Relaxed structures from a DFT study of these cases:
- pentakis(dimethylamido)tantalum adsorbed on a full inhibitor layer of acetic acid (bound by AcOH → C2H3O2* + ½ H2; 6.7 per nm²) on bare Cu(111)
- the reaction Ta(NMe2)5 → C10H29N5Ta* + H* (by C-H scission; Ta(NMe2)5 = pentakis(dimethylamido)tantalum) at a full inhibitor layer of acetic acid (bound by AcOH → C2H3O2* + ½ H2; 6.7 per nm²) on bare Cu(111)
- the reaction Ta(NMe2)5 → Ta(NMe2)4* + NMe2* (Ta(NMe2)5 = pentakis(dimethylamido)tantalum) at a full inhibitor layer of acetic acid (bound by AcOH → C2H3O2* + ½ H2; 6.7 per nm²) on bare Cu(111)
- pentakis(dimethylamido)tantalum adsorbed on a full inhibitor layer of acetic acid (bound by AcOH → C2H3O2* + ½ H2; 6.7 per nm²), less one molecule per cell, on bare Cu(111)
- the reaction Ta(NMe2)5 → C10H29N5Ta* + H* (by C-H scission; Ta(NMe2)5 = pentakis(dimethylamido)tantalum) at a full inhibitor layer of acetic acid (bound by AcOH → C2H3O2* + ½ H2; 6.7 per nm²), less one molecule per cell, on bare Cu(111)
- the reaction [C2H3O2]* + Ta(NMe2)5 → NMe2* + [C2H3O2]Ta(NMe2)4* (Ta(NMe2)5 = pentakis(dimethylamido)tantalum) at a full inhibitor layer of acetic acid (bound by AcOH → C2H3O2* + ½ H2; 6.7 per nm²), less one molecule per cell, on bare Cu(111)
- the reaction Ta(NMe2)5 → Ta(NMe2)4* + NMe2* (Ta(NMe2)5 = pentakis(dimethylamido)tantalum) at a full inhibitor layer of acetic acid (bound by AcOH → C2H3O2* + ½ H2; 6.7 per nm²), less one molecule per cell, on bare Cu(111)

They can include metastable forms and reference structures, such as a clean host or a free molecule. Learned potentials proposed many of the starting structures, and made any amorphous part.

A slab (C18Cu108H27O18), relaxed in r2SCAN+rVV10 with the first 54 atoms held:
171
Lattice="13.0813 0 0 -6.5407 11.3288 0 0 0 25" pbc="T T F"
Cu 2.907 0 6
Cu 7.267 0 6
Cu 11.628 0 6
Cu 0.727 1.259 6
Cu 5.087 1.259 6
Cu 9.448 1.259 6
Cu -1.454 2.518 6
Cu 2.907 2.518 6
Cu 7.267 2.518 6
Cu 0.727 3.776 6
Cu 5.087 3.776 6
Cu 9.448 3.776 6
Cu -1.454 5.035 6
Cu 2.907 5.035 6
Cu 7.267 5.035 6
Cu -3.634 6.294 6
Cu 0.727 6.294 6
Cu 5.087 6.294 6
Cu -1.454 7.553 6
Cu 2.907 7.553 6
Cu 7.267 7.553 6
Cu -3.634 8.811 6
Cu 0.727 8.811 6
Cu 5.087 8.811 6
Cu -5.814 10.07 6
Cu -1.453 10.07 6
Cu 2.907 10.07 6
Cu 1.454 0 8.056
Cu 5.814 0 8.056
Cu 10.174 0 8.056
Cu -0.727 1.259 8.056
Cu 3.634 1.259 8.056
Cu 7.994 1.259 8.056
Cu 1.454 2.518 8.056
Cu 5.814 2.518 8.056
Cu 10.174 2.518 8.056
Cu -0.727 3.776 8.056
Cu 3.634 3.776 8.056
Cu 7.994 3.776 8.056
Cu -2.907 5.035 8.056
Cu 1.454 5.035 8.056
Cu 5.814 5.035 8.056
Cu -0.727 6.294 8.056
Cu 3.634 6.294 8.056
Cu 7.994 6.294 8.056
Cu -2.907 7.553 8.056
Cu 1.454 7.553 8.056
Cu 5.814 7.553 8.056
Cu -5.087 8.811 8.056
Cu -0.727 8.811 8.056
Cu 3.634 8.811 8.056
Cu -2.907 10.07 8.056
Cu 1.454 10.07 8.056
Cu 5.814 10.07 8.056
Cu 6.508 1.25 10.072
Cu 10.908 1.239 10.061
Cu 0.014 2.499 10.134
Cu 4.334 2.494 10.134
Cu 8.721 2.512 10.086
Cu 2.155 3.741 10.089
Cu 6.533 3.75 10.065
Cu 10.881 3.771 10.118
Cu -0.02 5.014 10.124
Cu 4.361 5.028 10.081
Cu 8.71 5.007 10.116
Cu -2.197 6.287 10.107
Cu 2.149 6.283 10.095
Cu 6.53 6.278 10.117
Cu 4.36 7.527 10.15
Cu 0 7.552 10.09
Cu 8.717 7.554 10.096
Cu -2.19 8.81 10.136
Cu 2.19 8.783 10.094
Cu 6.534 8.793 10.141
Cu 4.345 10.037 10.092
Cu -0.023 10.051 10.081
Cu -6.518 11.299 10.131
Cu -2.209 11.316 10.142
Cu 2.177 11.299 10.071
Cu 2.171 1.246 10.156
Cu -4.372 10.05 10.176
Cu 7.284 0.03 12.039
Cu 2.896 5.024 12.018
Cu 9.461 1.216 12.074
Cu 7.297 2.452 12.082
Cu 11.604 2.467 12.08
Cu 5.076 3.761 12.073
Cu 7.26 4.949 12.095
Cu -1.524 4.989 12.144
Cu 9.415 6.248 12.1
Cu 0.704 6.292 12.136
Cu -1.422 7.546 12.104
Cu 2.88 7.479 12.15
Cu 7.257 7.515 12.124
Cu 0.752 8.849 12.09
Cu 2.885 10.08 12.141
Cu 5.049 11.323 12.068
Cu 2.89 0.001 12.192
Cu 0.67 1.237 12.21
Cu 5.115 1.26 12.169
Cu 2.898 2.542 12.191
Cu 9.443 3.675 12.213
Cu 0.686 3.775 12.181
Cu 5.061 6.294 12.213
Cu -3.575 8.787 12.19
Cu 5.038 8.818 12.152
Cu 7.242 10.011 12.236
Cu -1.41 10.074 12.159
O 6.194 4.114 13.702
O 8.202 6.741 13.795
O -0.326 7.088 13.846
O 1.807 9.535 13.847
O 2.759 0.148 14.128
O 5.497 1.129 14.093
O 3.05 3.233 14.075
O 9.048 3.651 14.078
O 1.048 4.247 14.088
O -1.66 5.318 14.095
O 2.61 7.467 14.133
O 4.854 9.281 14.074
O -1.115 10.211 14.085
O 0.768 1.185 14.172
O 5.231 6.058 14.226
O -3.404 8.38 14.153
O 7.058 9.629 14.207
H -1.402 2.831 14.611
C 2.143 3.919 14.63
C 5.81 5.002 14.56
C -0.977 6.252 14.572
C -4.189 7.504 14.576
C 2.173 8.547 14.583
C 5.474 0.001 14.665
C 1.78 0.666 14.726
H 10.492 1.514 14.656
C 5.922 9.469 14.725
C 10.818 2.431 15.161
C 9.708 3.459 15.181
H 2.695 5.488 15.905
C 2.406 4.437 16.016
C 6.125 4.683 15.98
C 8.732 7.26 16.038
H 7.215 4.614 16.077
C -0.921 6.436 16.053
C 2.023 8.742 16.059
C 1.849 0.699 16.228
H 11.145 2.2 16.175
H 5.732 3.689 16.205
O 9.443 4.064 16.22
C 5.792 9.515 16.223
C -0.98 11.323 16.166
H 9.071 6.241 16.256
H 7.669 7.294 16.282
H -1.274 7.442 16.29
H 0.962 8.873 16.278
H 0.12 6.368 16.372
H 2.534 9.661 16.35
H 6.614 0.041 16.45
H 2.556 1.48 16.515
H 3.222 3.897 16.489
H 5.207 10.397 16.492
H 5.064 0.871 16.577
H 1.501 4.386 16.62
H -1.529 5.686 16.556
H 2.42 7.896 16.615
H -3.8 7.996 16.621
H 5.24 8.637 16.562
H -1.413 10.408 16.566
H -4.303 11.079 16.597
H 0.877 0.921 16.662
H 5.715 5.428 16.658
H 6.764 9.566 16.705

A slab (C28Cu108H57N5O18Ta), relaxed in r2SCAN+rVV10 with the first 54 atoms held:
217
Lattice="13.0813 0 0 -6.5407 11.3288 0 0 0 30" pbc="T T F"
Cu 2.907 0 6
Cu 7.267 0 6
Cu 11.628 0 6
Cu 0.727 1.259 6
Cu 5.087 1.259 6
Cu 9.448 1.259 6
Cu -1.454 2.518 6
Cu 2.907 2.518 6
Cu 7.267 2.518 6
Cu 0.727 3.776 6
Cu 5.087 3.776 6
Cu 9.448 3.776 6
Cu -1.454 5.035 6
Cu 2.907 5.035 6
Cu 7.267 5.035 6
Cu -3.634 6.294 6
Cu 0.727 6.294 6
Cu 5.087 6.294 6
Cu -1.454 7.553 6
Cu 2.907 7.553 6
Cu 7.267 7.553 6
Cu -3.634 8.811 6
Cu 0.727 8.811 6
Cu 5.087 8.811 6
Cu -5.814 10.07 6
Cu -1.453 10.07 6
Cu 2.907 10.07 6
Cu 1.454 0 8.056
Cu 5.814 0 8.056
Cu 10.174 0 8.056
Cu -0.727 1.259 8.056
Cu 3.634 1.259 8.056
Cu 7.994 1.259 8.056
Cu 1.454 2.518 8.056
Cu 5.814 2.518 8.056
Cu 10.174 2.518 8.056
Cu -0.727 3.776 8.056
Cu 3.634 3.776 8.056
Cu 7.994 3.776 8.056
Cu -2.907 5.035 8.056
Cu 1.454 5.035 8.056
Cu 5.814 5.035 8.056
Cu -0.727 6.294 8.056
Cu 3.634 6.294 8.056
Cu 7.994 6.294 8.056
Cu -2.907 7.553 8.056
Cu 1.454 7.553 8.056
Cu 5.814 7.553 8.056
Cu -5.087 8.811 8.056
Cu -0.727 8.811 8.056
Cu 3.634 8.811 8.056
Cu -2.907 10.07 8.056
Cu 1.454 10.07 8.056
Cu 5.814 10.07 8.056
Cu 6.502 1.238 10.07
Cu 2.17 1.259 10.15
Cu 10.92 1.262 10.093
Cu 8.738 2.491 10.077
Cu 2.156 3.736 10.089
Cu 10.898 3.743 10.114
Cu 6.528 3.76 10.071
Cu -0.022 5.001 10.112
Cu 4.363 5.013 10.078
Cu 8.696 4.983 10.117
Cu -2.187 6.274 10.073
Cu 2.154 6.29 10.087
Cu 6.528 6.28 10.132
Cu -0.014 7.54 10.061
Cu 4.35 7.537 10.137
Cu 8.695 7.552 10.089
Cu -2.206 8.794 10.129
Cu 2.191 8.806 10.085
Cu 4.344 10.038 10.114
Cu -0.025 10.065 10.054
Cu -6.523 11.315 10.118
Cu -2.216 11.318 10.146
Cu 2.208 11.32 10.12
Cu -0.024 2.511 10.158
Cu 4.346 2.49 10.163
Cu 6.532 8.792 10.161
Cu -4.381 10.054 10.177
Cu 7.278 0.006 12.049
Cu 7.286 2.46 12.02
Cu 2.905 5.039 12.013
Cu 9.428 6.237 12.024
Cu 0.712 8.835 12.008
Cu 5.062 11.312 12.038
Cu 9.484 1.23 12.132
Cu 0.679 1.273 12.142
Cu 0.731 3.803 12.148
Cu 5.137 3.755 12.121
Cu -1.522 4.972 12.096
Cu 0.691 6.302 12.105
Cu 5.028 6.278 12.143
Cu -1.45 7.521 12.102
Cu 2.831 7.538 12.14
Cu -1.425 10.048 12.112
Cu 2.894 0.002 12.184
Cu 5.14 1.249 12.23
Cu 2.944 2.561 12.208
Cu 9.409 3.763 12.162
Cu 7.26 4.966 12.166
Cu 7.262 7.48 12.175
Cu -3.634 8.759 12.178
Cu 5.029 8.805 12.175
Cu 7.215 10.04 12.24
Cu 2.854 10.08 12.226
O 9.988 2.491 13.636
O -0.457 7.034 13.858
O 6.271 4.292 13.986
O -1.649 5.152 14.049
O -1.125 10.065 14.035
O 2.707 0.145 14.132
O 0.8 1.327 14.086
O 3.055 3.204 14.144
O 1.072 4.257 14.056
O 4.844 6.017 14.102
O 7.63 7.115 14.122
O 2.423 7.582 14.07
O -3.521 8.274 14.107
O 4.984 8.891 14.143
O 5.4 0.98 14.215
O 2.292 9.826 14.185
O 6.98 9.892 14.245
C -0.997 6.099 14.543
C 5.559 5.136 14.624
C 1.735 0.716 14.682
H 11.918 0.917 14.672
C 2.104 3.855 14.66
C 8.675 7.577 14.664
C 2.293 8.664 14.692
C -1.241 11.142 14.681
H 10.315 0.164 14.833
C 5.977 9.342 14.765
C 10.335 2.317 14.861
C 10.951 0.984 15.183
H 7.898 1.745 15.525
O 10.17 3.178 15.746
C -0.828 6.164 16.031
C 2.2 4.219 16.121
C 5.583 5.072 16.13
H 9.359 6.201 16.102
C 8.903 7.197 16.103
C 1.69 0.713 16.186
H 7.633 3.328 16.225
H 2.385 5.295 16.177
C 2.095 8.569 16.186
H -2.29 10.19 16.245
C -1.525 10.96 16.151
H 11.134 0.893 16.258
H 0.237 6.217 16.251
C 5.928 9.215 16.272
C 7.535 2.264 16.416
H -1.282 7.086 16.399
H 1.088 8.917 16.428
H 0.692 0.961 16.54
H 6.483 2.001 16.533
H 5.38 4.054 16.461
H -1.267 5.286 16.502
H 6.586 5.346 16.462
H 4.856 5.765 16.549
H 2.216 7.544 16.526
H 5.566 8.219 16.531
H 4.675 0.559 16.601
H 2.39 1.466 16.555
H 3.019 3.692 16.605
H 1.252 4.005 16.617
H 7.953 7.149 16.633
H -3.5 7.895 16.59
H -4.533 11.071 16.562
H 8.841 0.048 16.658
H 2.816 9.212 16.692
H 6.902 9.403 16.718
H 5.213 9.943 16.663
H -0.623 10.604 16.651
C 8.48 0.398 17.628
N 8.318 1.865 17.6
Cu 10.103 2.655 17.742
H 0.985 11.223 17.82
H 8.276 5.124 17.919
H 4.731 2.246 18.143
H 9.193 0.098 18.401
H 12.391 1.111 18.431
N -1.341 3.11 18.484
H 5.923 1.023 18.609
H 0.581 2.3 18.729
H 9.459 6.16 18.708
C -0.475 2.055 18.94
H -1.7 5.137 18.869
C 8.519 5.62 18.864
C 5.363 1.887 18.964
H 4.882 4.491 19.041
H -0.029 4.62 19.116
H 7.727 6.351 19.074
C -1.084 4.31 19.226
N 6.248 2.935 19.448
Ta 8.226 2.797 19.454
H 4.694 1.554 19.769
C 5.466 4.086 19.878
N 8.633 4.646 19.931
H -0.521 1.861 20.035
H -1.256 4.209 20.324
H 6.11 4.87 20.269
H 10.601 2.135 20.629
H 4.756 3.794 20.663
N 8.592 1.602 20.944
H 10.367 0.457 21.129
H -3.114 5.752 21.118
C 9.013 5.22 21.204
C 10.006 1.482 21.278
H 6.686 0.91 21.459
H 8.256 5.939 21.546
H 1.441 11.036 21.626
C 7.726 0.767 21.749
H 9.116 4.442 21.96
H 10.186 1.769 22.322
H 7.828 1.013 22.814

A slab (C28Cu108H57N5O18Ta), relaxed in r2SCAN+rVV10 with the first 54 atoms held:
217
Lattice="13.0813 0 0 -6.5407 11.3288 0 0 0 30" pbc="T T F"
Cu 2.907 0 6
Cu 7.267 0 6
Cu 11.628 0 6
Cu 0.727 1.259 6
Cu 5.087 1.259 6
Cu 9.448 1.259 6
Cu -1.454 2.518 6
Cu 2.907 2.518 6
Cu 7.267 2.518 6
Cu 0.727 3.776 6
Cu 5.087 3.776 6
Cu 9.448 3.776 6
Cu -1.454 5.035 6
Cu 2.907 5.035 6
Cu 7.267 5.035 6
Cu -3.634 6.294 6
Cu 0.727 6.294 6
Cu 5.087 6.294 6
Cu -1.454 7.553 6
Cu 2.907 7.553 6
Cu 7.267 7.553 6
Cu -3.634 8.811 6
Cu 0.727 8.811 6
Cu 5.087 8.811 6
Cu -5.814 10.07 6
Cu -1.453 10.07 6
Cu 2.907 10.07 6
Cu 1.454 0 8.056
Cu 5.814 0 8.056
Cu 10.174 0 8.056
Cu -0.727 1.259 8.056
Cu 3.634 1.259 8.056
Cu 7.994 1.259 8.056
Cu 1.454 2.518 8.056
Cu 5.814 2.518 8.056
Cu 10.174 2.518 8.056
Cu -0.727 3.776 8.056
Cu 3.634 3.776 8.056
Cu 7.994 3.776 8.056
Cu -2.907 5.035 8.056
Cu 1.454 5.035 8.056
Cu 5.814 5.035 8.056
Cu -0.727 6.294 8.056
Cu 3.634 6.294 8.056
Cu 7.994 6.294 8.056
Cu -2.907 7.553 8.056
Cu 1.454 7.553 8.056
Cu 5.814 7.553 8.056
Cu -5.087 8.811 8.056
Cu -0.727 8.811 8.056
Cu 3.634 8.811 8.056
Cu -2.907 10.07 8.056
Cu 1.454 10.07 8.056
Cu 5.814 10.07 8.056
Cu 8.75 0.006 10.13
Cu 13.039 0.007 10.112
Cu 2.161 1.243 10.145
Cu 6.503 1.241 10.063
Cu -0.025 2.518 10.135
Cu 8.739 2.47 10.061
Cu 2.175 3.728 10.082
Cu 10.909 3.737 10.083
Cu 6.521 3.772 10.068
Cu -0.005 5.009 10.091
Cu 4.34 5.005 10.095
Cu 8.731 5.031 10.086
Cu -2.188 6.268 10.13
Cu 2.158 6.28 10.092
Cu 6.541 6.29 10.125
Cu 4.342 7.529 10.119
Cu 8.711 7.517 10.097
Cu -0.004 7.555 10.083
Cu -2.169 8.79 10.114
Cu 2.189 8.796 10.091
Cu 6.53 8.778 10.108
Cu -4.375 10.067 10.076
Cu -0.029 10.062 10.087
Cu 4.356 10.055 10.139
Cu 10.903 1.256 10.24
Cu 4.36 2.495 10.16
Cu -2.222 11.312 10.172
Cu 7.247 0.023 12.031
Cu 7.249 2.501 12.007
Cu 9.435 3.748 12.014
Cu -3.636 8.789 12.027
Cu 0.63 1.275 12.117
Cu 0.763 3.766 12.114
Cu -1.464 4.89 12.082
Cu 2.88 5.011 12.061
Cu 7.315 4.991 12.092
Cu 5.096 6.233 12.109
Cu 0.676 6.324 12.078
Cu -1.457 7.536 12.147
Cu 5.07 8.717 12.141
Cu 0.725 8.852 12.075
Cu 7.249 10.035 12.051
Cu 2.87 10.053 12.148
Cu 5.115 1.221 12.206
Cu 2.946 2.465 12.162
Cu 5.137 3.765 12.178
Cu 9.462 6.245 12.205
Cu 2.892 7.469 12.153
Cu 7.287 7.512 12.206
Cu -1.476 10.03 12.202
Cu 5.052 11.234 12.23
Cu -3.713 11.274 12.219
Cu 9.414 1.276 12.309
O 1.708 4.514 13.837
O 5.052 4.898 13.938
O -0.424 6.985 13.889
O 1.724 9.426 13.863
O -1.213 4.895 14.019
O 0.65 1.408 14.056
O 3.078 2.775 14.139
Cu 8.146 3.413 14.089
O 7.73 7.899 14.133
O 5.029 8.644 14.105
O 5.296 0.997 14.155
N 9.291 1.894 14.22
H 11.191 2.829 14.172
O -3.492 6.642 14.17
O 2.552 7.369 14.164
O -1.452 10.089 14.182
O 5.147 10.877 14.183
O -4.282 11.169 14.152
C -0.781 5.947 14.542
H 7.641 0.641 14.644
C 2.448 3.762 14.567
C 2.045 8.422 14.597
C 1.432 0.641 14.678
C -4.299 7.465 14.684
C 5.14 9.734 14.719
C -1.363 11.217 14.746
O 7.122 4.797 14.806
C 5.915 5.174 14.825
C 10.563 2.272 14.86
C 8.58 0.955 15.097
H 11.105 1.372 15.157
H 9.201 0.065 15.25
H 10.398 2.899 15.749
H 4.549 6.517 15.763
H -3.305 8.915 15.821
C 2.544 4.115 16.023
C -0.633 5.988 16.032
C 5.488 6.017 15.989
C -3.933 8.042 16.026
H 8.358 1.403 16.08
H 2.627 5.197 16.121
C 1.746 8.573 16.062
C 1.401 0.7 16.184
H 6.261 6.756 16.198
H 0.659 8.581 16.169
C 5.306 9.662 16.216
H 0.428 6.067 16.271
C -1.399 11.247 16.251
H -1.132 6.874 16.426
H 6.298 9.251 16.415
H 2.113 9.535 16.422
H 0.475 1.155 16.533
H 2.247 1.309 16.51
H 3.402 3.62 16.476
H 1.625 3.797 16.524
H -1.041 5.083 16.476
H 5.501 0.873 16.632
H -3.361 7.329 16.614
H 2.171 7.759 16.646
H -4.816 8.368 16.573
H 4.578 8.974 16.647
H -5.017 11.032 16.606
H -2.437 11.106 16.562
H -0.819 10.417 16.656
H 5.223 10.645 16.672
H 9.7 4.939 16.89
H 5.387 5.36 16.858
H 8.514 3.608 17.022
H 7.973 5.27 17.098
C 8.783 4.598 17.39
H 9.647 0.113 17.47
O 6.22 2.978 17.867
H 10.791 1.246 18.185
H 0.84 11.291 18.294
C 10.013 0.52 18.418
H -0.64 3.059 18.448
H -1.716 4.463 18.534
H 3.846 2.672 18.739
N 8.934 4.578 18.833
C 5.971 2.805 19.05
H -2.994 6.344 18.986
H 3.921 11.015 18.979
C -1.187 3.727 19.134
H 8.336 6.567 19.145
N 8.918 1.125 19.161
C 7.839 0.154 19.274
C 9.168 5.895 19.39
C 4.566 2.552 19.545
H 1.689 10.527 19.65
H -0.429 4.245 19.741
H 4.505 1.533 19.935
Ta 8.949 2.966 19.943
H 7.063 0.495 19.955
O 6.87 2.797 20.003
N 10.969 2.988 19.964
H 12.286 1.346 20.175
H 4.33 3.224 20.372
H 9.26 5.852 20.478
C 11.697 2.04 20.791
H 11.013 1.453 21.404
H -0.679 2.558 21.456
N 8.857 3.144 21.922
H 7.249 1.807 22.136
H 10.499 4.439 22.113
C 7.914 2.411 22.749
C 9.751 3.945 22.734
H 7.292 3.101 23.336
H 9.195 4.713 23.288
H 8.442 1.756 23.455
H 10.276 3.325 23.474

A slab (C28Cu108H57N5O18Ta), relaxed in r2SCAN+rVV10 with the first 54 atoms held:
217
Lattice="13.0813 0 0 -6.5407 11.3288 0 0 0 30" pbc="T T F"
Cu 2.907 0 6
Cu 7.267 0 6
Cu 11.628 0 6
Cu 0.727 1.259 6
Cu 5.087 1.259 6
Cu 9.448 1.259 6
Cu -1.454 2.518 6
Cu 2.907 2.518 6
Cu 7.267 2.518 6
Cu 0.727 3.776 6
Cu 5.087 3.776 6
Cu 9.448 3.776 6
Cu -1.454 5.035 6
Cu 2.907 5.035 6
Cu 7.267 5.035 6
Cu -3.634 6.294 6
Cu 0.727 6.294 6
Cu 5.087 6.294 6
Cu -1.454 7.553 6
Cu 2.907 7.553 6
Cu 7.267 7.553 6
Cu -3.634 8.811 6
Cu 0.727 8.811 6
Cu 5.087 8.811 6
Cu -5.814 10.07 6
Cu -1.453 10.07 6
Cu 2.907 10.07 6
Cu 1.454 0 8.056
Cu 5.814 0 8.056
Cu 10.174 0 8.056
Cu -0.727 1.259 8.056
Cu 3.634 1.259 8.056
Cu 7.994 1.259 8.056
Cu 1.454 2.518 8.056
Cu 5.814 2.518 8.056
Cu 10.174 2.518 8.056
Cu -0.727 3.776 8.056
Cu 3.634 3.776 8.056
Cu 7.994 3.776 8.056
Cu -2.907 5.035 8.056
Cu 1.454 5.035 8.056
Cu 5.814 5.035 8.056
Cu -0.727 6.294 8.056
Cu 3.634 6.294 8.056
Cu 7.994 6.294 8.056
Cu -2.907 7.553 8.056
Cu 1.454 7.553 8.056
Cu 5.814 7.553 8.056
Cu -5.087 8.811 8.056
Cu -0.727 8.811 8.056
Cu 3.634 8.811 8.056
Cu -2.907 10.07 8.056
Cu 1.454 10.07 8.056
Cu 5.814 10.07 8.056
Cu 8.734 0.018 10.133
Cu 6.494 1.244 10.075
Cu -0.025 2.483 10.102
Cu 8.735 2.479 10.074
Cu -2.158 3.743 10.082
Cu 2.155 3.735 10.09
Cu 6.517 3.764 10.096
Cu 0 5.028 10.08
Cu 4.364 4.996 10.072
Cu 8.721 5.033 10.077
Cu -2.173 6.274 10.113
Cu 2.171 6.295 10.089
Cu 6.545 6.27 10.063
Cu -0.005 7.539 10.141
Cu 4.352 7.53 10.066
Cu 8.717 7.541 10.082
Cu -2.183 8.798 10.144
Cu 2.179 8.801 10.098
Cu 6.548 8.811 10.079
Cu -0.027 10.048 10.101
Cu 4.329 10.079 10.085
Cu 6.512 11.313 10.145
Cu 2.158 1.248 10.164
Cu 10.9 1.273 10.221
Cu 4.335 2.483 10.167
Cu -4.38 10.062 10.171
Cu -2.219 11.313 10.172
Cu 7.239 0.025 12.037
Cu 7.256 2.51 12.044
Cu 9.461 3.787 12.013
Cu 2.918 5.011 12.019
Cu 5.055 8.777 12.014
Cu 0.607 1.248 12.144
Cu 0.697 3.743 12.056
Cu -1.472 4.979 12.093
Cu 7.315 4.972 12.109
Cu 0.805 6.281 12.143
Cu 5.08 6.26 12.055
Cu 9.456 6.265 12.12
Cu 2.985 7.507 12.142
Cu 7.227 7.537 12.052
Cu -3.662 8.768 12.144
Cu 0.736 8.804 12.128
Cu 2.84 10.065 12.143
Cu 5.096 1.246 12.22
Cu 2.87 2.535 12.21
Cu 5.098 3.766 12.183
Cu -1.4 7.493 12.173
Cu -1.461 10.039 12.195
Cu 7.201 9.996 12.228
Cu -3.707 11.31 12.223
Cu 4.996 11.262 12.169
Cu 9.41 1.308 12.316
O 6.672 6.149 13.648
O -0.436 4.216 13.705
O -3.772 7.554 13.871
O 1.692 9.312 13.9
O 4.756 10.6 14.033
O 0.592 1.263 14.094
O 2.789 3.151 14.137
Cu 8.29 3.409 14.111
O 4.828 4.083 14.128
O 0.909 5.943 14.145
O 2.54 0.144 14.168
O 5.267 1.087 14.192
O -1.571 7.289 14.165
O 3.18 7.666 14.181
O 6.767 9.621 14.213
O -1.402 10.172 14.154
N 9.312 1.788 14.251
H 11.128 2.875 14.353
C 0.165 5.016 14.518
H 7.68 0.488 14.587
C -2.724 7.473 14.611
C 2.3 8.443 14.617
C 1.566 0.737 14.703
C 3.75 3.752 14.693
C 5.69 10.054 14.697
C -1.35 11.284 14.747
C 6.879 5.801 14.857
C 10.54 2.186 14.952
C 8.586 0.829 15.086
H 11.162 1.307 15.151
O 7.575 4.807 15.177
H 2.682 11.286 15.278
H 5.28 6.962 15.615
H 10.304 2.669 15.916
C 6.287 6.667 15.916
C -0.081 4.766 15.971
H 6.895 7.573 15.963
H 0.818 8.062 16.038
H 8.302 1.274 16.053
C 3.584 4.181 16.128
H 3.33 5.245 16.116
C -2.941 7.569 16.088
C 1.867 8.367 16.052
C 1.577 0.813 16.208
H 0.154 3.722 16.188
H -1.145 4.908 16.182
C 5.441 9.934 16.181
H -3.643 8.377 16.295
H 4.618 9.234 16.341
C -1.339 11.237 16.254
H -3.386 6.636 16.447
H 2.462 1.372 16.518
H 1.92 9.353 16.517
H 0.679 1.295 16.591
H 2.781 3.636 16.619
H 0.511 5.434 16.594
H 2.456 7.644 16.614
H -1.999 7.733 16.605
H -2.227 10.704 16.598
H -0.466 10.668 16.583
H 5.125 10.903 16.571
H -4.874 11.135 16.619
H 5.23 0.909 16.68
H 4.524 4.064 16.668
H 6.321 9.584 16.714
H 6.284 6.171 16.884
H 7.695 3.822 17.23
H 8.427 2.427 18.015
H -0.046 7.737 18.105
C 7.917 3.376 18.201
H 8.175 6.576 18.306
H -0.596 3.989 18.432
O 9.79 4.872 18.386
H -4.805 8.328 18.485
H 11.48 2.544 18.584
H 7.01 3.175 18.768
H -1.57 8.243 18.858
C 8.837 4.25 18.983
H 1.198 5.906 18.994
C 8.26 7.376 19.037
C -0.912 3.212 19.127
C -0.585 7.827 19.057
H -0.031 2.616 19.406
N -0.693 6.528 19.708
H 7.348 7.384 19.656
H -0.018 8.531 19.683
N -3.637 7.222 19.847
C 0.646 6.005 19.94
H -3.354 9.306 20.08
O 8.736 4.382 20.229
Ta -2.402 5.636 20.224
N -1.535 3.795 20.298
H 0.602 5.031 20.423
H 1.221 6.692 20.576
C -3.473 8.397 20.69
H 10.452 2.054 20.803
C 11.177 2.758 21.24
H -2.594 8.306 21.33
H -4.35 8.553 21.334
H -1.024 2.172 21.54
H 10.721 3.192 22.128
N -2.531 5.783 22.194
H 8.459 5.907 22.24
H -0.457 5.658 22.504
C 9.303 5.841 22.926
C -1.383 5.739 23.074
H 9.164 4.945 23.547
H -3.797 6.712 23.595
H -1.326 6.645 23.693
H -1.435 4.878 23.756
